Relaxed structures: amorphous SiO2/HfO2 with an oxide layer of 50% B and 50% Ta

Each slab has the added oxide between SiO2 below and HfO2 above. Learned potentials melted, quenched and relaxed it. DFT then relaxed only its middle, for up to 12 steps.

A slab (B4Hf24O112Si24Ta4), relaxed in r2SCAN:
168
Lattice="10.5 0 0 0 10.5 0 0 0 29" pbc="T T F"
O 6.755 5.609 5.217
O 3.919 6.022 5.207
O 9.316 6.219 5.224
O 10.026 8.776 5.223
O 8.464 3.611 5.391
O 1.366 6.71 5.39
O 8.96 0.891 5.606
Si 8.218 5.173 5.79
Si 10.4 7.28 5.791
O 2.693 2.35 5.904
Si 5.292 5.45 5.891
O 5.055 3.831 5.958
O 0.951 0.298 6.071
Si 9.948 10.167 6.074
Si 2.692 6.386 6.241
Si 8.991 2.382 6.31
O 4.995 1.237 6.598
Si 4.161 2.634 6.576
O 0.071 2.704 6.583
Si 1.38 1.749 6.669
O 3.12 7.67 7.135
O 5.299 9.043 7.21
O 2.547 5.173 7.335
O 5.401 6.365 7.257
O 8.339 5.241 7.409
O 10.437 7.407 7.422
O 9.418 9.768 7.572
Si 5.199 0.071 7.724
O 8.08 2.36 7.664
Si 4.609 7.704 7.793
O 3.86 3.095 8.098
O 1.715 1.569 8.233
O 6.625 0.3 8.432
Si 9.597 8.398 8.422
O 3.906 0.121 8.703
Si 3.162 4.442 8.662
O 8.208 7.57 8.691
Si 8.342 5.941 8.85
Si 7.634 1.469 8.972
Si 2.519 0.638 9.355
O 4.39 5.152 9.443
O 4.532 7.684 9.43
O 9.765 5.921 9.71
O 8.951 0.968 9.806
O 1.976 4.359 9.762
O 7.208 5.31 9.76
O 10.019 8.934 9.806
O 1.91 9.737 10.008
O 6.835 2.299 10.117
Si 4.428 6.416 10.455
O 2.663 1.607 10.632
Si 0.651 9.186 10.892
Si 2.003 4.947 11.291
O 3.037 6.238 11.314
Si 10.008 6.392 11.268
Si 9.185 0.645 11.387
O 4.736 2.926 11.432
Si 7.103 5.581 11.356
O 5.7 6.418 11.493
Si 6.312 2.696 11.594
O 0.439 7.729 11.618
O 0.111 10.448 11.743
O 0.527 5.276 11.839
O 8.015 10.061 11.827
Si 3.285 2.424 11.862
O 8.471 6.337 11.887
O 6.953 4.127 12.014
O 9.11 1.953 12.322
O 2.475 3.751 12.26
O 5.108 9.848 12.394
O 6.516 1.623 12.812
O 3.328 1.501 13.188
Ta 6.803 10.202 13.252
O 2.408 9.136 13.482
Ta 3.773 10.277 13.753
O 0.062 3.424 14.029
Ta 8.929 2.501 14.205
O 7.506 8.693 14.294
O 7.621 3.749 14.448
O 8.193 0.609 14.548
O 5.342 9.81 14.847
O 2.397 5.494 14.987
B 3.589 6.159 15.121
O 0.005 9.136 15.103
O 4.849 5.621 15.171
O 3.56 7.534 15.226
O 9.985 5.707 15.346
Ta 0.957 4.345 15.464
O 7.268 6.382 15.631
Hf 1.845 8.8 15.58
Hf 5.763 7.851 15.712
Hf 8.723 9.508 15.743
O 2.943 10.472 15.666
O 2.049 2.81 15.793
Hf 6.363 4.374 15.896
O 9.444 2.43 16.079
O 4.943 2.653 16.093
Si 8.771 6.12 16.326
O 7.14 2.31 16.713
B 5.817 1.88 16.815
O 7.011 9.05 16.872
Hf 2.951 1.661 17.037
B 8.567 1.973 17.119
O 8.293 4.767 17.114
O 9.179 7.465 17.163
O 8.778 0.503 17.28
O 0.783 4.542 17.335
O 5.032 7.504 17.433
O 1.441 8.488 17.488
O 5.371 0.883 17.613
O 1.312 0.888 17.834
O 5.953 4.521 17.816
O 8.807 2.464 18.496
O 3.119 3.096 18.512
Hf 6.921 10.141 18.494
B 1.756 8.95 18.751
Hf 7.674 4.263 19.032
Hf 10.265 0.897 19.066
Hf 1.486 4.44 19.125
O 3.193 5.678 19.177
O 3.003 8.882 19.206
Hf 4.642 4.197 19.305
Hf 4.432 7.494 19.299
Hf 9.544 7.559 19.289
O 8.636 9.472 19.305
O 8.385 6.038 19.503
O 0.69 9.398 19.57
O 6.191 2.897 19.744
O 0.582 6.152 19.702
O 5.804 9.13 19.654
O 0.673 2.591 19.759
O 5.748 5.914 19.82
O 4.607 0.747 21.382
O 9.858 0.752 21.379
O 4.611 4.248 21.382
O 9.861 4.253 21.381
O 9.864 7.745 21.382
O 4.613 7.753 21.385
O 1.882 0.747 21.575
O 7.132 0.748 21.578
O 1.886 4.248 21.577
O 7.136 4.249 21.576
O 1.891 7.747 21.576
O 7.138 7.746 21.578
Hf 0.768 2.498 21.863
Hf 6.018 2.499 21.866
Hf 0.77 5.998 21.866
Hf 6.022 5.997 21.866
Hf 0.771 9.496 21.862
Hf 6.019 9.496 21.867
Hf 3.353 0.746 22.964
Hf 8.603 0.748 22.963
Hf 3.354 4.245 22.966
Hf 8.605 4.248 22.965
Hf 3.357 7.746 22.967
Hf 8.607 7.747 22.966
O 4.645 2.497 23.334
O 9.895 2.5 23.332
O 4.648 5.995 23.335
O 9.899 5.997 23.337
O 4.648 9.498 23.339
O 9.897 9.5 23.33
O 2.204 2.495 23.392
O 7.455 2.499 23.393
O 2.207 5.998 23.395
O 7.458 5.997 23.395
O 2.206 9.496 23.391
O 7.457 9.496 23.392

A slab (B4Hf24O112Si24Ta4), relaxed in r2SCAN:
168
Lattice="10.5 0 0 0 10.5 0 0 0 29" pbc="T T F"
O 9.346 1.275 5.141
O 10.116 6.56 5.127
O 10.09 9.16 5.057
O 9.196 4.045 5.273
O 2.081 8.043 5.367
Si 0.441 7.893 5.638
O 7.469 5.895 5.807
Si 9.2 10.285 5.833
Si 9.087 5.543 5.918
O 7.614 9.796 5.929
O 4.703 9.292 5.957
O 5.853 1.203 6.123
Si 9.341 2.633 6.062
O 4.55 5.86 6.114
Si 3.198 8.731 6.439
Si 6.062 10.117 6.468
O 5.995 3.833 6.584
Si 6.083 5.442 6.58
O 8.076 2.392 7.042
O 0.166 2.857 6.964
O 2.293 9.936 7.033
Si 6.465 2.39 7.066
O 10.027 10.475 7.238
Si 3.392 6.002 7.315
O 0.282 7.858 7.28
O 1.754 5.787 7.381
O 9.614 5.577 7.495
O 3.493 7.612 7.591
Si 1.002 10.329 7.933
O 6.267 6.156 8.023
Si 0.398 6.431 8.09
O 6.15 9.936 8.085
O 3.85 4.76 8.285
O 1.461 1.271 8.514
Si 0.568 2.601 8.506
O 6.029 2.026 8.584
O 1.535 3.753 9.094
Si 6.391 0.573 9.215
O 0.774 9.513 9.309
O 9.729 2.57 9.404
Si 3.112 3.847 9.457
Si 6.603 6.163 9.629
O 7.919 0.601 9.716
O 3.683 2.358 9.741
O 0.218 6.603 9.662
O 8.048 6.881 9.877
O 6.665 4.693 10.333
O 5.431 7.061 10.307
O 5.376 0.452 10.432
Si 8.907 1.661 10.454
Si 9.463 7.066 10.62
Si 0.25 9.783 10.815
O 3.31 4.527 10.885
Si 4.469 1.672 10.992
O 9.688 8.591 11.093
O 10.013 0.696 11.16
O 8.072 2.674 11.418
Si 6.772 3.677 11.627
Si 4.649 7.536 11.643
O 4.204 9.072 11.551
O 5.45 2.736 11.688
O 1.55 9.7 11.754
O 9.565 6.134 11.938
O 3.207 6.827 11.861
O 3.469 0.98 12.088
Si 2.979 5.276 12.254
Si 3.05 9.916 12.288
O 1.418 5.051 12.61
O 5.579 7.194 12.928
O 6.805 4.479 13.026
Si 0.201 6.003 13.072
O 3.945 4.876 13.47
O 0.739 7.444 13.557
O 2.965 9.344 13.825
Hf 5.632 5.699 14.141
O 10.005 5.124 14.267
O 10.335 1.906 14.565
O 0.277 10.071 14.68
Ta 1.509 8.674 14.856
O 7.348 6.357 15.193
B 10.258 0.706 15.255
Ta 10.113 3.622 15.344
O 4.549 6.635 15.77
O 1.157 7.139 16.064
O 8.909 8.695 16.238
O 2.348 9.402 16.432
O 9.712 0.699 16.489
O 8.688 3.73 16.454
O 0.772 3.944 16.729
Ta 7.902 7.205 16.673
O 3.358 3.439 16.815
O 5.729 4.137 16.812
B 4.783 7.411 16.792
O 6.033 8.114 16.933
B 4.667 3.294 17.068
O 9.634 6.334 17.159
B 0.516 6.935 17.254
Hf 9.478 9.807 17.879
O 3.992 7.658 17.954
O 5.096 2.44 18.116
O 0.462 8.167 18.14
Hf 9.517 4.492 18.219
O 7.458 5.729 18.24
O 7.611 0.291 18.334
Hf 2.287 4.189 18.337
O 1.091 5.914 18.255
Hf 2.487 9.361 18.363
O 0.864 0.15 18.48
O 7.976 8.342 18.517
O 4.296 10.371 18.478
Hf 6.098 9.376 18.638
Ta 6.139 4.163 18.81
O 4.263 4.997 18.775
O 7.974 3.282 18.964
O 0.37 3.262 19.113
O 2.725 2.638 19.574
Hf 4.315 1.44 19.865
Hf 0.932 1.502 19.937
Hf 7.65 1.529 19.938
Hf 4.124 6.679 19.885
Hf 7.872 6.944 20.006
Hf 0.7 7.001 20.013
O 5.89 7.928 19.979
O 2.499 8.019 19.968
O 9.474 5.486 20.146
O 9.5 0.706 20.272
O 5.925 2.788 20.286
O 6.066 0.191 20.378
O 2.577 0.262 20.412
O 6.13 5.433 20.382
O 2.404 5.464 20.402
O 9.542 8.015 20.449
O 0.765 1.369 22.045
O 4.276 1.364 22.049
O 7.776 1.369 22.047
O 0.76 6.617 22.042
O 4.276 6.614 22.044
O 7.764 6.62 22.045
O 0.765 4.093 22.236
O 4.268 4.088 22.234
O 7.766 4.093 22.238
O 0.771 9.344 22.232
O 4.273 9.341 22.237
O 7.772 9.342 22.242
Hf 2.517 5.207 22.523
Hf 6.017 5.211 22.528
Hf 9.514 5.212 22.526
Hf 2.522 10.46 22.529
Hf 6.024 10.459 22.531
Hf 9.521 10.464 22.529
Hf 0.766 2.627 23.627
Hf 4.269 2.626 23.628
Hf 7.768 2.626 23.628
Hf 0.767 7.877 23.622
Hf 4.27 7.873 23.626
Hf 7.77 7.874 23.63
O 2.518 1.335 23.996
O 6.025 1.336 24
O 9.521 1.335 24.003
O 2.518 6.584 23.988
O 6.019 6.584 24.002
O 9.515 6.585 23.998
O 2.517 3.776 24.053
O 6.014 3.777 24.057
O 9.516 3.778 24.055
O 2.518 9.024 24.054
O 6.018 9.026 24.059
O 9.524 9.027 24.055

A slab (B4Hf24O112Si24Ta4), relaxed in r2SCAN:
168
Lattice="10.5 0 0 0 10.5 0 0 0 29" pbc="T T F"
O 8.869 8.301 5.123
O 10.175 5.834 5.244
O 0.759 0.532 5.381
O 0.396 3.266 5.426
O 6.502 7.397 5.37
O 6.655 10.052 5.373
O 6.299 2.237 5.51
O 8.28 4 5.525
O 0.887 8.255 5.685
Si 10.03 7.358 5.811
Si 7.415 8.677 5.768
Si 9.808 4.388 5.919
O 5.803 4.938 5.922
Si 6.811 3.659 6.116
Si 0.844 1.93 6.231
Si 6.358 0.833 6.354
Si 0.954 9.727 6.366
Si 6.037 6.415 6.566
O 2.39 1.992 6.794
O 2.43 9.941 7.034
O 4.859 0.7 7.071
O 4.779 7.23 7.207
O 7.738 0.859 7.253
O 10.222 1.77 7.431
O 9.678 7.114 7.374
O 7.6 8.695 7.41
O 10.159 9.803 7.388
Si 3.263 0.778 7.505
O 9.866 4.404 7.534
O 6.827 3.411 7.713
O 7.197 6.24 7.724
Si 9.21 0.554 7.9
Si 8.287 7.394 8.143
O 2.878 5.903 8.275
O 4.265 3.652 8.532
Si 3.914 7.117 8.551
O 1.625 3.721 8.817
Si 0.071 4.163 8.942
Si 5.829 3.402 8.963
O 3.042 0.928 9.107
Si 2.998 4.5 9.067
O 3.015 8.332 9.129
O 8.929 0.31 9.485
O 5.814 1.927 9.595
O 8.682 7.435 9.719
O 9.906 2.986 9.842
O 10.493 5.532 9.756
O 4.907 6.692 9.767
O 6.446 4.395 10.088
Si 9.989 6.839 10.546
O 0.737 7.862 10.534
O 3.27 4.833 10.643
Si 2.28 8.316 10.597
Si 2.725 0.821 10.694
Si 8.471 0.235 11.037
Si 4.182 6.114 11.117
O 2.261 9.834 11.117
Si 5.663 1.566 11.162
O 1.484 1.815 11.151
Si 10.492 2.477 11.263
O 6.89 0.522 11.351
O 4.143 1.08 11.451
O 3.167 7.317 11.568
Si 6.386 4.377 11.72
O 9.366 1.434 11.848
O 8.946 9.565 11.989
O 5.861 2.884 12.102
O 5.335 5.572 12.116
O 9.669 6.334 12.056
O 10.385 3.718 12.285
O 7.815 4.591 12.408
Si 9.356 4.915 12.797
Hf 9.161 0.085 13.816
O 1.905 4.483 13.795
O 0.311 9.439 13.99
O 7.331 9.596 14.053
B 2.631 5.554 14.204
O 2.141 6.865 14.242
O 3.171 9.858 14.175
O 7.602 1.668 14.357
O 9.643 4.845 14.382
O 3.942 5.382 14.565
B 6.425 1.402 14.715
Ta 1.848 8.703 14.697
O 10.253 1.653 14.934
Hf 0.605 3.641 15.033
O 5.265 1.132 15.143
O 5.743 7.684 15.443
O 8.563 7.33 15.534
Ta 7.286 8.697 15.635
O 8.992 10.107 15.885
Hf 3.457 0.453 16.013
O 6.812 4.903 16.011
O 2.405 2.131 16.111
Hf 4.936 5.972 16.078
O 1.581 4.817 16.337
B 9.52 6.704 16.282
O 0.263 7.182 16.382
O 2.144 9.373 16.411
Ta 9.726 1.098 16.868
B 7.586 5.498 16.915
O 9.017 5.609 17.037
O 10.348 2.972 17.129
O 3.525 6.819 17.188
O 6.809 9.442 17.321
O 4.393 4.279 17.381
Hf 2.558 3.514 17.598
Hf 1.678 6.648 17.728
O 4.207 0.499 17.806
O 6.861 6.118 17.939
O 0.444 0.291 17.967
O 8.214 1.036 18.052
O 7.834 3.677 18.591
Hf 5.92 4.215 18.721
O 1.371 4.911 18.796
Hf 9.896 4.164 18.867
O 1.232 8.039 19.05
O 8.806 8.151 18.987
Ta 7.49 9.523 19.089
O 3.02 2.647 19.29
Hf 4.154 1.131 19.684
O 5.779 2.568 19.72
Hf 0.682 9.75 19.681
Hf 7.649 6.68 19.847
O 6.397 8.239 19.837
Hf 7.849 1.953 19.881
O 9.686 2.688 20.04
O 6.305 0.257 20.117
O 9.295 5.524 20.181
O 9.163 10.431 20.188
O 2.458 10.49 20.215
O 6.051 5.375 20.259
O 0.69 1.409 21.901
O 4.193 1.404 21.9
O 7.698 1.408 21.905
O 0.694 6.66 21.913
O 4.196 6.655 21.91
O 7.701 6.657 21.909
O 0.697 4.132 22.109
O 4.193 4.128 22.099
O 7.698 4.131 22.104
O 0.697 9.379 22.101
O 4.199 9.377 22.095
O 7.702 9.38 22.099
Hf 2.446 5.246 22.396
Hf 5.946 5.245 22.39
Hf 9.448 5.248 22.397
Hf 2.448 10.494 22.381
Hf 5.949 10.495 22.384
Hf 9.449 10.499 22.387
Hf 0.695 2.657 23.491
Hf 4.194 2.657 23.486
Hf 7.696 2.659 23.491
Hf 0.698 7.913 23.496
Hf 4.199 7.911 23.491
Hf 7.7 7.911 23.491
O 2.443 1.363 23.852
O 5.945 1.364 23.857
O 9.446 1.366 23.861
O 2.447 3.805 23.924
O 5.942 3.805 23.914
O 9.445 3.808 23.923
O 2.448 6.618 23.867
O 5.951 6.615 23.861
O 9.447 6.619 23.871
O 2.451 9.06 23.914
O 5.949 9.057 23.912
O 9.449 9.062 23.919

A slab (B4Hf24O112Si24Ta4), relaxed in r2SCAN:
168
Lattice="10.5 0 0 0 10.5 0 0 0 29" pbc="T T F"
O 4.819 0.511 5.173
O 2.461 5.691 5.337
O 5.513 8.206 5.325
O 1.726 8.403 5.44
O 7.354 10.024 5.441
O 10.147 10.12 5.413
O 2.208 0.648 5.501
O 3.628 3.132 5.527
O 5.112 5.533 5.514
O 7.657 6.452 5.478
O 10.402 6.494 5.707
Si 3.611 1.467 5.85
Si 5.764 9.775 5.768
Si 3.704 4.766 5.939
Si 6.106 6.777 5.917
Si 1.202 9.896 5.92
Si 1.471 6.856 5.974
Si 8.765 9.824 6.258
Si 8.962 6.721 6.449
O 8.879 8.307 6.854
O 8.666 0.412 7.447
O 3.866 1.414 7.45
O 5.441 9.821 7.375
O 6.324 6.992 7.522
O 1.096 9.805 7.524
O 8.414 3.063 7.595
O 3.632 4.993 7.56
O 1.766 6.825 7.583
O 8.94 5.704 7.728
O 1.42 1.777 7.798
Si 7.987 1.631 8.244
Si 5.03 0.634 8.267
O 6.371 1.542 8.317
Si 3.048 6.274 8.405
Si 8.961 4.293 8.525
O 4.09 7.516 8.603
Si 1.346 0.367 8.72
O 0.04 3.918 8.886
Si 5.688 7.364 8.941
Si 1.034 2.667 9.109
O 2.449 3.079 9.729
O 7.841 4.394 9.74
O 6.448 8.616 9.662
O 4.564 0.63 9.779
O 8.392 1.571 9.805
O 2.314 10.044 9.769
O 0.497 1.271 9.856
O 2.878 5.617 9.881
O 5.953 6.203 10.007
O 5.025 3.867 10.066
Si 3.449 4.155 10.375
Si 6.394 4.725 10.483
Si 3.582 10.337 10.767
Si 8.107 0.835 11.196
O 4.45 9.013 11.162
Si 6.074 9.123 11.164
O 6.666 0.118 11.328
O 9.143 10.075 11.276
O 0.233 8.289 11.497
B 10.223 9.535 11.801
O 3.159 4.001 11.959
O 6.511 4.68 12.076
O 3.308 0.584 12.158
O 8.242 1.916 12.364
O 6.633 8.278 12.423
O 2.07 6.256 12.687
O 0.5 10.06 12.843
Ta 1.5 7.994 12.93
Si 2.78 4.884 13.235
O 2.949 8.996 13.281
O 0.332 1.9 13.378
B 0.981 0.726 13.456
B 3.223 10.491 13.494
Si 7.968 2.255 13.922
Si 7.119 7.98 13.921
Hf 6.003 4.737 14.029
O 4.114 5.224 14.023
O 8.745 8.357 14.016
O 2.096 0.582 14.185
O 6.5 2.799 14.19
O 1.683 4.179 14.203
O 6.903 6.469 14.305
O 4.343 0.065 14.39
O 8.989 3.503 14.367
O 0.761 7.846 14.638
O 8.441 0.971 14.802
Ta 0.261 3.121 14.858
O 6.582 8.961 15.13
Si 9.735 7.814 15.173
O 9.407 6.261 15.472
O 0.473 1.818 16.132
O 5.767 4.691 16.145
Hf 7.793 10.158 16.092
Ta 4.55 0.274 16.242
O 6.269 0.905 16.486
O 0.099 4.486 16.504
O 9.652 8.766 16.484
B 9.87 5.642 16.578
O 3.259 1.258 17.048
O 4.569 9.308 17.472
O 9.805 6.213 17.829
O 7.678 3.674 17.873
Ta 6.152 4.81 17.886
Hf 1.107 1.3 17.964
O 7.194 6.548 18.04
O 7.357 9.512 17.991
O 1.907 9.814 17.989
O 2.12 3.146 18.183
O 1.721 6.607 18.174
Hf 0.554 8.375 18.277
O 4.726 6.347 18.39
Hf 5.869 8.085 18.506
O 10.027 10.465 18.523
Hf 0.763 4.594 18.588
O 10.234 2.693 18.746
O 4.927 3.778 18.872
Hf 3.326 10.018 19.544
Hf 3.489 2.742 19.633
Hf 8.489 3.125 19.598
Hf 8.535 6.423 19.618
Hf 3.151 6.666 19.601
Hf 8.463 9.946 19.611
O 4.527 1.056 19.659
O 9.679 8.154 19.673
O 4.456 8.352 19.918
O 1.959 1.169 19.985
O 7.691 1.284 20.019
O 9.808 4.846 19.97
O 2.232 4.823 20.077
O 7.218 4.836 20.113
O 7.181 8.196 20.124
O 1.897 8.315 20.057
O 3.178 3.014 21.727
O 8.43 3.015 21.745
O 3.173 6.513 21.727
O 8.425 6.518 21.745
O 3.179 10.027 21.728
O 8.434 10.024 21.746
O 0.648 3.015 21.932
O 5.904 3.017 21.938
O 0.645 6.514 21.928
O 5.9 6.519 21.931
O 0.651 10.016 21.933
O 5.905 10.02 21.937
Hf 1.765 1.267 22.214
Hf 7.019 1.268 22.231
Hf 1.761 4.765 22.211
Hf 7.015 4.767 22.227
Hf 1.76 8.265 22.21
Hf 7.015 8.268 22.228
Hf 4.425 3.016 23.318
Hf 9.682 3.012 23.328
Hf 4.423 6.516 23.316
Hf 9.679 6.513 23.327
Hf 4.427 10.02 23.316
Hf 9.684 10.015 23.328
O 0.331 1.264 23.748
O 3.134 1.271 23.689
O 8.388 1.267 23.707
O 0.327 4.764 23.746
O 3.13 4.768 23.684
O 5.57 4.769 23.745
O 8.384 4.766 23.701
O 0.327 8.261 23.743
O 3.131 8.269 23.679
O 5.57 8.267 23.747
O 8.385 8.267 23.701
O 5.574 1.267 23.75

A slab (B4Hf24O112Si24Ta4), relaxed in r2SCAN:
168
Lattice="10.5 0 0 0 10.5 0 0 0 29" pbc="T T F"
O 3.032 5.545 5.107
O 1.016 7.548 5.141
O 3.666 2.724 5.183
O 10.329 9.98 5.332
O 8.821 7.913 5.408
O 6.169 8.656 5.532
O 4.324 0.111 5.568
O 1.853 0.997 5.715
O 9.912 2.078 5.828
O 6.963 6.157 5.772
Si 2.386 6.914 5.789
O 3.54 8.05 5.769
Si 10.304 8.427 5.81
Si 3.625 4.202 5.873
Si 3.38 1.358 6.035
Si 7.364 7.682 6.075
Si 4.714 9.126 6.113
Si 0.332 0.782 6.15
O 5.187 4.408 6.24
O 7.902 3.769 6.26
O 10.488 4.592 6.552
Si 6.7 4.818 6.617
Si 9.413 3.357 6.695
O 2.556 3.998 7.096
O 1.871 6.428 7.272
O 10.494 8.426 7.44
Si 1.29 4.928 7.508
O 3.558 1.579 7.642
O 7.48 7.823 7.675
O 4.841 9.188 7.714
O 0.295 0.471 7.754
O 6.757 5.049 8.229
O 9.469 2.91 8.256
Si 10.331 9.633 8.529
O 4.723 3.605 8.856
O 8.781 9.743 8.936
Si 4.116 2.087 9.029
O 0.827 4.696 9.016
Si 7.809 8.457 9.108
Si 5.09 9.74 9.264
O 5.169 0.883 9.397
Si 5.785 4.638 9.441
Si 10.108 3.754 9.551
O 6.46 9.044 9.737
O 0.737 9.252 9.794
O 2.834 2.135 9.984
O 8.54 7.335 10.002
O 5.351 6.057 10.177
O 9.048 4.74 10.28
O 4.052 9.331 10.502
O 0.325 2.81 10.65
O 6.314 4.023 10.888
Si 1.693 2.08 11.112
Si 8.823 6.154 11.069
Si 0.644 9.626 11.36
O 1.249 0.597 11.507
Si 6.024 5.492 11.59
O 9.581 9.703 11.803
O 7.461 6.103 11.997
O 10.081 6.482 12.006
Si 4.306 9.511 12.103
O 1.36 8.558 12.316
O 5.879 9.828 12.341
O 2.465 2.671 12.423
O 3.527 0.249 12.779
O 4.948 5.611 12.77
O 4.082 8.171 13.028
B 9.018 9.483 13.011
O 2.347 6.162 13.254
O 7.923 10.21 13.334
Si 3.3 1.718 13.435
Si 3.883 6.594 13.485
Ta 0.694 7.11 13.483
B 6.617 9.927 13.464
O 4.766 2.288 13.861
O 9.549 8.574 13.917
O 10.217 5.882 14.676
O 6.082 9.714 14.737
O 2.411 1.631 14.776
O 4.298 6.686 15.046
B 5.298 2.649 15.075
O 1.219 8.019 15.108
O 10.031 2.928 15.232
O 0.446 0.345 15.579
O 6.276 1.927 15.681
O 4.774 3.742 15.739
Hf 4.707 8.487 15.701
O 3.507 10.012 15.831
Hf 10.18 8.989 15.887
O 8.575 10.45 15.866
O 2.042 4.414 15.982
Hf 0.073 4.612 16.066
Ta 2.171 0.665 16.382
Hf 6.741 0.237 16.583
Hf 9.612 1.641 16.586
Ta 3.461 3.906 17.078
O 3.229 2.03 17.222
O 6.063 8.937 17.183
O 9.248 8.008 17.368
O 3.808 8.17 17.523
O 9.15 3.442 17.609
O 1.282 9.494 17.566
O 0.254 5.848 17.748
O 0.789 1.516 17.818
O 3.844 5.79 17.823
O 8.157 0.803 18.016
B 3.339 7.043 18.054
O 5.309 0.615 18.366
Si 9.557 6.804 18.384
O 1.828 3.924 18.545
O 4.822 3.619 18.657
O 8.378 5.815 18.793
O 2.396 7.21 19.027
Hf 5.098 9.138 19.104
Hf 1.303 8.992 19.425
Hf 8.462 3.866 19.453
O 5.529 7.295 19.451
Hf 1.201 2.392 19.612
Hf 5.014 5.466 19.747
Hf 1.347 5.583 19.665
O 10.495 7.334 19.669
Hf 4.989 1.963 19.766
Ta 8.388 0.587 19.866
O 9.654 2.054 19.947
O 7.101 2.108 19.98
O 3.023 1.865 20.07
O 3.219 9.497 20.056
O 10.086 9.971 20.136
O 10.324 4.38 20.248
O 6.82 9.848 20.185
O 6.667 4.565 20.294
O 3.164 4.941 20.371
O 1.425 0.655 21.881
O 4.932 0.657 21.876
O 8.435 0.651 21.885
O 1.422 5.902 21.882
O 4.931 5.902 21.878
O 8.427 5.901 21.881
O 1.426 3.378 22.07
O 4.929 3.38 22.071
O 8.426 3.373 22.071
O 1.43 8.63 22.073
O 4.934 8.632 22.061
O 8.436 8.627 22.073
Hf 3.176 4.498 22.363
Hf 6.68 4.498 22.365
Hf 10.175 4.497 22.363
Hf 3.183 9.749 22.36
Hf 6.686 9.749 22.36
Hf 10.183 9.75 22.371
Hf 1.428 1.913 23.462
Hf 4.93 1.915 23.46
Hf 8.428 1.913 23.466
Hf 1.427 7.164 23.462
Hf 4.93 7.167 23.455
Hf 8.429 7.162 23.463
O 3.184 0.625 23.827
O 6.68 0.626 23.829
O 10.183 0.624 23.842
O 3.178 5.877 23.828
O 6.68 5.876 23.834
O 10.177 5.873 23.834
O 3.177 3.066 23.89
O 6.678 3.067 23.895
O 10.176 3.065 23.891
O 3.183 8.316 23.884
O 6.678 8.317 23.885
O 10.18 8.315 23.898
